Relaxed structures from a DFT study of an O vacancy near the interface of HfO2/SiO2 on Si(001)

They can include metastable forms and reference structures, such as a clean host or a free molecule. Learned potentials proposed many of the starting structures, and made any amorphous part.

A periodic cell (H4Hf33O129Si122, charge -1, net moment 1 μB), relaxed in r2SCAN:
288
Lattice="10.8885 0 0 0 10.8885 0 1.0762 -0.3654 37.9438" pbc="T T T"
O 2.862 2.729 0.143
O 8.322 8.112 0.192
Si 9.47 9.264 0.247
Si 4.043 3.853 0.276
Si 1.599 1.732 0.41
Si 2.011 7.043 0.357
Si 4.111 9.385 0.408
Si 7.206 6.968 0.482
Si 7.519 1.794 0.55
Si 9.19 3.575 0.594
Si 0.249 8.141 1.527
Si 2.832 0.048 1.604
Si 5.683 2.775 1.639
Si 8.492 0.016 1.699
Si 3.035 5.461 1.708
Si 5.639 8.191 1.733
Si 0.107 2.761 1.846
Si 8.312 5.38 1.784
Si 4.278 1.374 2.965
Si 9.79 6.79 2.985
Si 1.534 9.525 2.987
Si 7.041 9.57 3.035
Si 6.931 4.099 3.148
Si 1.567 4.156 3.061
Si 4.346 6.801 3.119
Si 9.787 1.29 3.184
Si 5.634 0.022 4.373
Si 2.933 2.734 4.365
Si 8.352 2.701 4.429
Si 0.217 5.486 4.43
Si 2.915 8.185 4.376
Si 8.408 8.161 4.357
Si 5.647 5.462 4.523
Si 0.26 10.83 4.482
Si 1.61 1.366 5.778
Si 6.984 1.358 5.774
Si 4.254 4.076 5.794
Si 9.736 4.086 5.765
Si 1.571 6.841 5.774
Si 7.061 6.831 5.794
Si 4.287 9.537 5.754
Si 9.738 9.492 5.787
Si 2.952 0.011 7.15
Si 8.363 -0.01 7.103
Si 0.215 2.721 7.12
Si 5.638 2.723 7.129
Si 2.91 5.465 7.124
Si 5.663 8.184 7.126
Si 8.393 5.443 7.152
Si 0.206 8.153 7.154
Si 4.314 1.373 8.516
Si 9.716 1.354 8.467
Si 1.561 4.108 8.483
Si 7 4.076 8.49
Si 4.294 6.802 8.483
Si 9.744 6.8 8.529
Si 1.57 9.522 8.492
Si 7.027 9.539 8.495
Si 11.055 -0.028 9.821
Si 8.347 2.699 9.843
Si 2.952 2.777 9.828
Si 2.949 8.171 9.847
Si 5.692 0.017 9.858
Si 5.646 5.437 9.853
Si 11.095 5.433 9.876
Si 8.365 8.168 9.868
Si 1.558 1.374 11.069
Si 9.682 4.074 11.192
Si 1.582 6.81 11.21
Si 6.987 6.806 11.216
Si 4.351 9.527 11.189
Si 7.024 1.351 11.279
Si 4.314 4.096 11.267
Si 9.703 9.528 11.259
Si 2.963 0.077 12.393
Si 11.059 2.647 12.433
Si 8.333 5.447 12.57
Si 2.96 5.504 12.601
Si 5.676 8.172 12.622
Si 11.105 8.162 12.57
Si 8.325 -0.048 12.688
Si 5.673 2.719 12.652
Si 1.528 4.03 13.718
Si 1.664 9.597 13.737
Si 4.273 1.302 13.927
Si 9.777 1.316 13.926
Si 9.726 6.803 13.924
Si 7.006 4.109 14.03
Si 4.248 6.912 14.04
Si 6.996 9.471 14.147
Si 2.619 2.502 15.075
Si 10.931 5.174 15.074
Si 0.548 0.169 15.157
Si 8.718 2.955 15.197
Si 3.272 8.767 15.217
Si 5.09 10.391 15.234
Si 5.837 5.756 15.31
Si 8.233 7.835 15.451
O 1.56 1.372 15.604
O 9.837 4.073 15.674
O 7.05 6.754 15.758
H 0.832 5.809 16.151
O 3.053 3.296 16.422
O 8.169 2.18 16.526
H 5.367 -0.064 16.634
O 11.184 10.229 16.551
O 5.083 5.407 16.711
O 2.483 8.647 16.68
O 8.908 8.098 16.929
Si 1.274 9.354 17.533
O 6.465 3.566 17.867
Si 7.841 2.725 18.02
Si 2.572 3.374 17.97
O 10.008 5.91 17.97
O 1.051 3.983 18.054
Si 5.298 4.657 18.123
Si 9.773 7.502 18.182
O 11.22 8.227 18.206
O 9.211 3.475 18.503
O 2.632 1.902 18.607
O 3.814 4.208 18.636
Si 10.489 4.501 18.644
O 1.947 10.263 18.683
O 7.406 1.525 18.984
O 5.938 5.594 19.273
Si 2.027 0.747 19.553
O 8.987 7.761 19.599
O 11.399 1.235 19.902
O 6.583 10.138 20.062
O 10.74 4.763 20.204
Si 7.454 0.617 20.313
O 9.043 0.3 20.499
Si 6.41 5.255 20.79
O 2.886 0.556 20.895
O 7.858 4.602 21.046
Si 10.338 1.043 21.085
Si 9.218 8.035 21.19
O 5.332 4.211 21.442
Hf 5.981 8.881 21.431
O 6.405 6.737 21.467
O 10.429 8.969 21.486
O 6.982 1.325 21.674
O 3.273 5.755 21.711
Hf 9.736 4.494 21.831
O 10.026 2.45 21.904
O 4.125 8.26 21.852
O 7.901 8.628 22.045
O 9.352 6.628 22.053
O 2.976 3.106 22.212
Si 3.953 4.377 22.234
O 1.545 7.679 22.179
O 10.963 0.277 22.369
Si 3.021 7.2 22.385
O 5.232 10.442 22.621
Hf 3.191 0.989 22.815
O 11.322 4.812 23.14
Hf 0.666 9.229 23.122
Hf 7.616 6.7 23.3
O 2.532 9.942 23.344
Hf 6.545 0.953 23.589
O 1.599 1.813 23.714
O 6.474 5.115 23.797
O 3.879 4.612 23.889
O 8.866 4.882 23.892
Hf 10.442 1.541 23.986
O 5.894 7.706 23.959
O 8.444 1.976 24.054
O 3.369 7.237 24.058
Hf 1.879 3.812 24.174
Hf 4.425 9.258 24.169
Hf 10.441 6.012 24.738
O 11.448 7.82 24.663
O 8.74 7.457 24.789
O 10.654 10.594 24.751
Hf 7.458 3.611 24.907
O 6.198 10.158 24.91
O 3.755 0.4 25.008
Hf 5.061 6.001 24.977
O 11.022 3.102 25.262
O 1.397 5.49 25.467
O 6.584 1.636 25.651
Hf 4.583 2.268 25.731
O 2.72 3.019 25.911
O 5.594 4.081 25.925
Hf 2.153 7.333 26.007
O 3.715 8.806 26.055
O 6.681 6.339 26.325
O 3.768 6.06 26.506
O 8.61 9.767 26.522
O 9.793 5.994 26.609
Hf 6.825 -0.228 26.753
O 1.455 0.792 26.845
Hf 8.299 7.604 26.784
Hf 10.522 10.422 26.786
O 7.956 3.734 26.877
O 1.276 9.129 26.871
Hf 3.034 10.519 26.902
O 9.928 1.459 27.02
Hf 0.941 2.733 27.152
O 4.681 0.886 27.366
O 6.508 8.82 27.574
Hf 6.515 4.908 27.842
O 9.979 7.947 28.023
O 1.943 6.912 28.071
O 7.268 1.106 28.244
O 10.379 3.918 28.202
Hf 8.847 2.508 28.329
O 2.233 3.813 28.324
O 4.903 3.668 28.432
Hf 3.388 5.487 28.479
O 8.025 6.169 28.532
Hf 9.954 5.861 28.742
O 5.222 6.396 28.849
O 2.767 9.741 28.849
O 10.617 10.341 28.879
Hf 0.839 8.521 28.969
Hf 5.59 1.877 29.195
O 0.939 1.876 29.348
O 7.287 3.48 29.395
Hf 5.763 8.329 29.382
O 5.393 10.485 29.676
O 3.724 1.514 29.91
O 11.067 6.95 30.118
Hf 2.363 2.986 30.194
O 9.282 1.904 30.252
O 2.919 5.129 30.379
O 7.377 8.202 30.37
Hf 3.587 10.364 30.515
Hf 10.89 0.515 30.567
O 9.533 4.679 30.749
O 4.389 8.471 30.889
O 0.944 9.373 30.88
O 5.848 2.508 31.237
Hf 7.928 3.251 31.362
O 1.939 0.868 31.614
O 1.058 3.708 31.645
Si 7.71 8.415 31.933
Si 10.577 4.517 31.959
O 3.502 3.393 32.074
O 7.077 4.933 32.074
Hf 11.166 7.881 32.121
O 9.173 7.863 32.204
O 9.88 0.1 32.267
O 2.392 7.224 32.262
O 7.457 9.964 32.306
Hf 2.513 5.197 32.444
Si 4.831 2.608 32.509
O 7.815 1.723 32.619
O 11.234 5.828 32.625
O 3.215 9.848 32.71
O 6.505 7.6 32.76
Si 8.408 0.259 32.906
O 4.256 1.133 32.903
O 4.728 5.953 32.941
Hf 4.059 7.963 32.944
Si 2.745 0.485 32.994
O 9.777 3.599 33.072
Si 6.377 5.944 33.084
O 5.44 3.324 33.847
O 11.198 8.725 33.925
O 1.924 0.783 34.32
O 2.44 5.203 34.415
O 8.262 0.076 34.534
O 7.186 5.84 34.503
Si 9.987 3.446 34.725
O 3.42 7.624 34.815
O 11.509 2.89 35.081
O 9.258 7.469 35.243
O 3.487 2.544 35.34
O 8.791 2.518 35.259
O 9.639 4.917 35.289
Si 1.956 1.96 35.442
Si 5.113 2.803 35.369
Si 2.446 6.459 35.428
Si 10.758 8.139 35.35
Si 7.814 1.249 35.547
O 6.2 1.577 35.523
Si 8.484 6.063 35.465
O 11.827 6.986 35.731
O 5.44 3.807 36.619
O 10.805 9.222 36.598
O 1.862 1.269 36.909
O 2.872 5.887 36.897
O 8.159 0.78 37.049
O 7.859 5.997 36.967
H 5.84 9.596 37.146
H 10.756 3.637 37.213
O 4.106 7.885 37.876

A periodic cell (H4Hf33O129Si122, charge +2), relaxed in r2SCAN:
288
Lattice="10.8885 0 0 0 10.8885 0 1.0762 -0.3654 37.9438" pbc="T T T"
O 2.851 2.712 0.052
O 8.314 8.079 0.12
Si 4.029 3.837 0.242
Si 9.448 9.243 0.255
Si 1.605 1.709 0.397
Si 1.994 7.033 0.38
Si 4.093 9.36 0.379
Si 7.196 6.944 0.464
Si 7.509 1.778 0.579
Si 9.178 3.557 0.58
Si 0.234 8.136 1.532
Si 2.834 0.031 1.586
Si 5.665 2.772 1.627
Si 8.484 -0.003 1.708
Si 3.035 5.443 1.696
Si 5.631 8.177 1.704
Si 0.11 2.752 1.818
Si 8.311 5.37 1.767
Si 4.268 1.368 2.952
Si 1.561 4.145 3.046
Si 9.777 6.782 2.98
Si 1.53 9.525 2.978
Si 7.025 9.553 3.025
Si 6.924 4.096 3.131
Si 4.348 6.791 3.102
Si 9.793 1.285 3.17
Si 5.629 0.02 4.359
Si 2.928 2.73 4.355
Si 8.351 2.7 4.411
Si 0.217 5.483 4.417
Si 2.915 8.181 4.359
Si 8.4 8.157 4.351
Si 5.65 5.461 4.513
Si 0.263 10.833 4.475
Si 4.284 9.539 5.74
Si 1.609 1.369 5.772
Si 6.983 1.36 5.755
Si 4.253 4.077 5.778
Si 9.732 4.088 5.75
Si 1.569 6.843 5.758
Si 7.058 6.832 5.788
Si 9.735 9.496 5.771
Si 2.955 0.017 7.141
Si 8.365 -0.001 7.089
Si 0.215 2.731 7.11
Si 5.639 2.728 7.116
Si 8.397 5.449 7.144
Si 2.914 5.474 7.109
Si 0.208 8.162 7.141
Si 5.663 8.192 7.116
Si 4.317 1.38 8.507
Si 9.717 1.366 8.454
Si 1.565 4.121 8.467
Si 6.998 4.086 8.477
Si 4.293 6.814 8.472
Si 9.747 6.814 8.518
Si 1.571 9.532 8.481
Si 7.029 9.552 8.48
Si 11.06 -0.01 9.809
Si 8.349 2.715 9.83
Si 2.958 2.795 9.814
Si 5.65 5.455 9.841
Si 2.953 8.186 9.842
Si 5.698 0.024 9.852
Si 11.109 5.455 9.862
Si 8.369 8.19 9.857
Si 1.565 1.394 11.053
Si 9.689 4.101 11.165
Si 1.591 6.83 11.209
Si 6.986 6.833 11.202
Si 4.359 9.538 11.19
Si 9.708 9.551 11.247
Si 7.027 1.367 11.265
Si 4.315 4.12 11.255
Si 2.978 0.106 12.381
Si 11.063 2.679 12.408
Si 8.353 5.489 12.54
Si 5.678 2.743 12.631
Si 2.971 5.528 12.604
Si 5.677 8.179 12.638
Si 11.114 8.193 12.561
Si 8.332 -0.023 12.678
Si 1.523 4.06 13.702
Si 1.677 9.629 13.723
Si 4.281 1.338 13.918
Si 9.781 1.359 13.902
Si 9.732 6.843 13.918
Si 7.026 4.146 13.976
Si 4.254 6.914 14.082
Si 7.003 9.503 14.141
Si 0.555 0.22 15.116
Si 2.618 2.535 15.053
Si 10.933 5.212 15.058
Si 8.727 3.016 15.153
Si 3.289 8.81 15.208
Si 5.101 10.429 15.225
Si 5.883 5.747 15.313
Si 8.231 7.869 15.445
O 1.571 1.404 15.625
O 9.838 4.121 15.686
O 7.06 6.782 15.775
H 0.813 5.846 16.157
O 3.058 3.374 16.389
O 8.128 2.273 16.489
O 11.139 10.255 16.499
H 5.368 -0.034 16.633
O 2.506 8.744 16.695
O 5.261 5.277 16.755
O 8.884 8.121 16.958
Si 1.239 9.406 17.471
Si 2.587 3.449 17.924
Si 7.923 2.702 18.02
O 1.088 4.088 18.078
O 10.007 5.959 18.078
O 6.465 3.399 18.161
Si 5.357 4.58 18.186
Si 9.789 7.556 18.174
O 11.237 8.257 18.181
O 2.57 1.963 18.54
O 9.252 3.516 18.495
O 3.836 4.212 18.66
Si 10.514 4.533 18.654
O 1.789 10.343 18.677
O 7.798 1.393 18.944
O 5.963 5.549 19.358
Si 1.941 0.837 19.468
O 9.071 7.864 19.647
O 11.371 1.418 19.997
O 6.786 10.124 20.015
Si 7.607 0.613 20.312
O 10.739 4.682 20.259
O 2.866 0.608 20.783
O 9.119 0.327 20.898
Si 6.406 5.188 20.87
O 7.854 4.545 21.184
Si 9.275 8.049 21.232
Hf 6.077 8.781 21.225
Si 10.456 1.125 21.278
O 6.921 1.42 21.547
O 5.296 4.167 21.529
O 6.387 6.686 21.549
O 10.393 9.033 21.726
Hf 9.751 4.528 21.875
O 3.33 5.832 21.865
O 4.206 8.357 22.018
O 7.906 8.569 22.049
O 9.38 6.626 22.067
O 10.069 2.447 22.233
O 2.868 3.191 22.323
Si 3.938 4.404 22.325
O 1.611 7.757 22.305
O 11.403 0.37 22.393
Si 3.089 7.288 22.506
O 5.776 10.153 22.611
Hf 2.656 1.038 22.675
O 11.308 4.965 23.228
Hf 7.651 6.79 23.344
Hf 0.701 9.268 23.259
Hf 6.583 1.007 23.429
O 2.603 10.017 23.526
O 6.445 5.243 23.784
O 4.267 1.034 23.961
O 1.455 1.984 23.975
O 3.898 4.595 24.006
O 8.874 4.968 23.977
O 5.962 2.721 24.144
Hf 4.569 9.39 24.081
Hf 1.818 3.969 24.248
O 3.452 7.348 24.183
O 5.99 7.798 24.236
Hf 10.363 1.637 24.341
O 8.315 1.918 24.304
O 8.851 7.499 24.837
O 11.49 7.918 24.832
O 10.622 10.579 24.783
Hf 7.459 3.824 24.931
Hf 10.484 6.076 24.864
Hf 5.101 6.072 25.045
O 6.185 10.562 25.061
O 10.941 3.319 25.422
Hf 4.454 2.459 25.547
O 1.496 5.649 25.549
O 2.695 3.185 25.967
O 5.549 4.117 26.078
Hf 2.262 7.486 26.085
O 3.874 9.244 26.088
O 6.9 6.091 26.254
O 3.903 6.295 26.626
O 8.41 9.771 26.596
O 9.826 5.92 26.732
O 10.011 1.345 26.826
Hf 8.323 7.564 26.805
Hf 10.39 10.179 26.8
O 1.779 0.874 26.877
O 7.881 3.514 26.878
O 4.751 1.11 27.041
O 1.419 9.211 27.013
Hf 6.489 10.359 26.994
Hf 0.975 2.674 27.215
O 6.516 8.414 27.503
Hf 3.106 10.497 27.459
O 10.037 8.177 27.759
Hf 6.546 4.857 27.894
O 7.164 0.987 28.161
O 10.292 3.71 28.239
O 2.033 7.009 28.154
Hf 8.842 2.263 28.251
O 2.157 3.839 28.375
O 4.834 3.714 28.478
Hf 3.343 5.478 28.52
O 8.025 6.15 28.59
Hf 9.898 5.602 28.813
O 5.025 10.095 28.839
O 10.561 10.407 28.838
O 5.247 6.233 28.958
Hf 11.608 8.48 29.026
Hf 5.58 2.016 29.061
O 7.302 3.382 29.325
O 2.459 9.751 29.262
O 0.948 1.824 29.352
Hf 5.775 8.114 29.367
O 3.778 1.379 29.734
O 10.955 6.822 29.993
O 9.21 1.773 30.194
Hf 2.371 2.909 30.207
O 7.416 8.288 30.316
O 2.929 5.068 30.397
Hf 10.856 0.446 30.604
Hf 3.69 10.353 30.62
O 9.545 4.536 30.738
O 11.43 9.269 30.934
O 4.591 8.582 30.951
O 5.826 2.394 31.133
Hf 7.923 3.141 31.363
O 1.967 0.757 31.54
O 1.068 3.578 31.639
Si 7.702 8.345 31.914
O 3.513 3.273 32.03
Si 10.585 4.382 31.966
O 7.031 4.823 32.01
O 2.41 7.15 32.208
O 9.115 7.677 32.195
Hf 11.09 7.769 32.215
O 9.877 0.181 32.331
O 7.499 9.886 32.328
Si 4.846 2.48 32.458
Hf 2.543 5.112 32.479
O 7.719 1.638 32.601
O 11.255 5.707 32.579
O 4.256 0.954 32.702
O 6.476 7.499 32.668
O 3.118 9.736 32.667
O 4.708 5.863 32.925
Si 8.392 0.217 32.958
Si 2.7 0.387 32.976
O 9.739 3.488 33.044
Si 6.373 5.85 33.048
Hf 4.045 7.87 32.995
O 5.44 3.178 33.788
O 11.128 8.698 33.921
O 1.901 0.731 34.279
O 2.429 5.163 34.419
O 7.183 5.768 34.448
O 8.228 0.025 34.563
Si 9.954 3.373 34.732
O 3.394 7.563 34.809
O 11.488 2.825 35.027
O 3.467 2.477 35.235
O 8.738 2.466 35.235
O 9.623 4.871 35.218
O 9.224 7.421 35.199
Si 1.936 1.908 35.43
Si 5.093 2.732 35.358
Si 10.706 8.109 35.375
O 6.162 1.498 35.518
Si 8.464 6.008 35.452
Si 2.407 6.407 35.463
Si 7.778 1.194 35.592
O 11.785 6.941 35.665
O 5.417 3.779 36.553
O 10.791 9.199 36.585
O 1.862 1.218 36.877
O 2.822 5.857 36.915
O 7.845 5.947 36.94
O 8.144 0.745 37.074
H 5.805 9.559 37.099
H 10.706 3.595 37.172
O 4.082 7.859 37.835

A periodic cell (H4Hf33O129Si122), relaxed in r2SCAN:
288
Lattice="10.8885 0 0 0 10.8885 0 1.0762 -0.3654 37.9438" pbc="T T T"
O 2.877 2.719 0.133
O 8.339 8.1 0.184
Si 4.052 3.848 0.281
Si 9.48 9.258 0.252
Si 1.615 1.721 0.406
Si 2.021 7.035 0.366
Si 4.124 9.371 0.397
Si 7.22 6.96 0.482
Si 7.531 1.785 0.55
Si 9.204 3.564 0.586
Si 0.262 8.137 1.527
Si 2.85 0.037 1.594
Si 5.697 2.77 1.636
Si 8.504 0.009 1.7
Si 3.048 5.453 1.712
Si 5.653 8.184 1.727
Si 0.123 2.753 1.839
Si 8.331 5.371 1.777
Si 4.294 1.364 2.956
Si 9.806 6.781 2.978
Si 1.553 9.519 2.98
Si 7.055 9.561 3.03
Si 1.581 4.145 3.057
Si 6.951 4.091 3.14
Si 4.365 6.793 3.114
Si 9.806 1.283 3.177
Si 8.426 8.153 4.349
Si 5.651 0.015 4.365
Si 2.952 2.723 4.357
Si 8.372 2.694 4.422
Si 0.235 5.478 4.423
Si 2.934 8.178 4.369
Si 5.669 5.453 4.516
Si 0.28 10.823 4.474
Si 4.308 9.53 5.745
Si 1.63 1.357 5.769
Si 7.004 1.35 5.762
Si 4.275 4.066 5.782
Si 9.756 4.078 5.756
Si 1.591 6.833 5.763
Si 7.082 6.822 5.786
Si 9.758 9.483 5.775
Si 2.974 0.003 7.142
Si 8.385 -0.017 7.091
Si 0.237 2.714 7.11
Si 5.661 2.715 7.12
Si 8.416 5.435 7.144
Si 2.933 5.457 7.112
Si 0.228 8.146 7.144
Si 5.684 8.176 7.117
Si 9.74 1.345 8.454
Si 4.338 1.363 8.505
Si 1.586 4.1 8.468
Si 7.024 4.067 8.48
Si 4.317 6.794 8.471
Si 9.768 6.793 8.518
Si 1.594 9.512 8.482
Si 7.051 9.534 8.48
Si 5.715 0.004 9.849
Si 11.081 -0.034 9.808
Si 8.373 2.689 9.832
Si 2.979 2.772 9.813
Si 5.67 5.431 9.84
Si 2.974 8.16 9.84
Si 11.124 5.426 9.863
Si 8.39 8.165 9.853
Si 1.591 1.365 11.05
Si 9.714 4.066 11.173
Si 1.611 6.797 11.204
Si 7.009 6.807 11.197
Si 4.378 9.512 11.184
Si 9.731 9.521 11.242
Si 7.047 1.34 11.263
Si 4.338 4.092 11.252
Si 2.992 0.068 12.38
Si 11.098 2.643 12.414
Si 8.364 5.452 12.536
Si 5.696 2.712 12.63
Si 2.992 5.495 12.601
Si 5.7 8.155 12.625
Si 11.133 8.155 12.554
Si 8.351 -0.058 12.669
Si 1.565 4.016 13.713
Si 1.693 9.587 13.721
Si 4.303 1.294 13.911
Si 9.807 1.312 13.889
Si 9.753 6.797 13.903
Si 7.033 4.119 13.979
Si 4.274 6.894 14.06
Si 7.029 9.463 14.134
Si 10.964 5.173 15.048
Si 0.562 0.155 15.128
Si 2.646 2.473 15.069
Si 8.747 2.972 15.122
Si 3.311 8.778 15.207
Si 5.13 10.392 15.219
Si 5.873 5.724 15.315
Si 8.255 7.818 15.431
O 1.58 1.347 15.596
O 9.865 4.072 15.638
O 7.071 6.743 15.758
H 0.861 5.812 16.127
O 8.148 2.205 16.428
O 3.092 3.232 16.435
O 11.177 10.203 16.514
H 5.399 -0.064 16.621
O 5.178 5.308 16.731
O 2.541 8.707 16.686
O 8.935 8.069 16.913
Si 1.276 9.351 17.5
O 10.036 5.86 17.928
Si 7.886 2.658 17.954
Si 2.576 3.339 17.966
O 6.454 3.416 17.979
O 1.069 3.974 18.018
Si 5.324 4.559 18.149
Si 9.829 7.45 18.126
O 11.276 8.163 18.136
O 9.228 3.442 18.441
O 3.823 4.153 18.646
Si 10.502 4.455 18.606
O 2.549 1.89 18.653
O 1.84 10.269 18.7
O 7.639 1.349 18.83
O 5.95 5.493 19.318
Si 1.892 0.745 19.569
O 9.097 7.68 19.575
O 11.26 1.24 19.94
O 6.65 10.067 19.89
Si 7.426 0.575 20.215
O 10.73 4.676 20.181
O 8.938 0.295 20.771
Si 6.402 5.144 20.84
O 2.721 0.544 20.93
O 7.867 4.54 21.099
Si 10.283 1.048 21.201
Si 9.342 7.95 21.156
Hf 6.107 8.703 21.177
O 6.701 1.41 21.394
O 5.316 4.133 21.529
O 6.353 6.628 21.51
O 10.46 8.993 21.485
O 3.369 5.838 21.724
Hf 9.761 4.5 21.838
O 4.224 8.391 21.936
O 7.969 8.444 21.913
O 9.958 2.445 22.05
O 9.477 6.584 22.078
O 1.647 7.803 22.123
O 2.963 3.163 22.342
Si 3.954 4.437 22.317
Si 3.101 7.288 22.394
O 11.019 0.331 22.453
O 6.087 9.949 22.65
Hf 2.95 1.039 22.823
Hf 0.682 9.262 23.122
O 11.325 4.855 23.16
Hf 6.395 0.926 23.287
Hf 7.635 6.732 23.304
O 2.555 10.017 23.453
O 6.422 5.186 23.794
O 1.454 1.95 23.868
O 8.831 4.896 23.904
O 3.853 4.706 23.956
Hf 4.562 9.375 24.012
Hf 10.339 1.619 24.116
O 3.403 7.311 24.052
O 5.99 7.746 24.136
O 8.255 1.971 24.184
Hf 1.854 3.905 24.242
O 5.754 2.413 24.552
O 11.443 7.852 24.613
Hf 10.43 6.02 24.759
O 8.785 7.455 24.795
O 10.58 10.632 24.782
Hf 7.356 3.705 24.892
Hf 5.065 6.111 25.036
O 6.078 10.539 25.047
O 3.548 0.842 25.206
O 10.921 3.268 25.344
O 1.412 5.604 25.484
O 3.721 8.974 25.923
O 2.644 3.218 26.041
O 5.535 4.291 26.049
Hf 2.164 7.465 25.951
Hf 4.467 2.473 26.142
O 6.757 6.31 26.359
O 9.796 5.995 26.645
O 3.762 6.252 26.562
O 8.531 9.714 26.581
O 7.856 3.627 26.838
Hf 8.326 7.557 26.795
O 1.232 9.186 26.84
Hf 10.447 10.449 26.797
Hf 2.983 10.614 26.814
O 1.358 0.86 26.922
Hf 6.677 10.457 26.907
O 9.859 1.492 26.952
Hf 0.868 2.791 27.19
O 4.779 0.778 27.404
O 6.429 8.647 27.613
Hf 6.476 4.872 27.869
O 7.269 1.067 28.119
O 1.873 6.985 28.062
O 9.946 7.946 28.082
O 4.926 3.324 28.193
O 10.302 3.919 28.234
Hf 8.81 2.489 28.326
O 2.183 3.869 28.39
Hf 3.234 5.585 28.475
O 8.01 6.114 28.57
Hf 9.936 5.87 28.8
O 2.724 9.768 28.824
O 5.178 6.25 28.893
O 10.561 10.375 28.895
Hf 11.687 8.568 28.98
Hf 5.632 1.734 29.259
O 0.903 1.92 29.398
O 7.238 3.429 29.396
Hf 5.728 8.189 29.45
O 5.413 10.411 29.676
O 3.724 1.476 29.904
O 11.082 6.966 30.144
O 9.224 1.881 30.245
Hf 2.373 2.976 30.232
O 2.964 5.135 30.396
O 7.359 8.141 30.404
Hf 3.55 10.33 30.488
Hf 10.875 0.529 30.591
O 9.531 4.68 30.766
O 4.331 8.416 30.872
O 0.936 9.399 30.89
O 5.835 2.5 31.253
Hf 7.917 3.253 31.379
O 1.95 0.877 31.615
O 1.064 3.728 31.656
Si 10.575 4.522 31.981
Si 7.709 8.41 31.96
O 3.499 3.383 32.094
O 7.06 4.944 32.064
Hf 11.172 7.887 32.142
O 9.176 7.87 32.22
O 9.877 0.125 32.291
O 2.383 7.228 32.292
O 7.462 9.971 32.28
Si 4.831 2.605 32.538
Hf 2.517 5.201 32.464
O 7.801 1.728 32.628
O 11.227 5.835 32.645
O 3.222 9.846 32.688
O 6.496 7.609 32.792
Si 8.396 0.264 32.917
O 4.267 1.129 32.93
Si 2.757 0.484 32.994
O 4.722 5.958 32.952
Hf 4.048 7.964 32.986
O 9.773 3.588 33.074
Si 6.372 5.944 33.099
O 5.446 3.334 33.861
O 11.201 8.732 33.938
O 1.932 0.77 34.319
O 2.442 5.198 34.425
O 8.233 0.065 34.535
O 7.195 5.826 34.503
Si 9.988 3.431 34.733
O 3.412 7.619 34.835
O 11.512 2.875 35.073
O 9.26 7.461 35.238
O 3.486 2.546 35.336
O 8.792 2.501 35.258
O 9.642 4.905 35.288
Si 1.961 1.949 35.443
Si 5.112 2.806 35.384
Si 2.437 6.447 35.449
Si 10.755 8.138 35.361
O 6.195 1.577 35.532
Si 8.491 6.053 35.47
Si 7.805 1.24 35.559
O 11.82 6.977 35.733
O 5.443 3.815 36.623
O 10.809 9.222 36.601
O 1.872 1.256 36.906
O 2.865 5.873 36.909
O 7.865 5.989 36.968
O 8.161 0.766 37.052
H 5.848 9.574 37.128
H 10.77 3.624 37.204
O 4.119 7.867 37.869
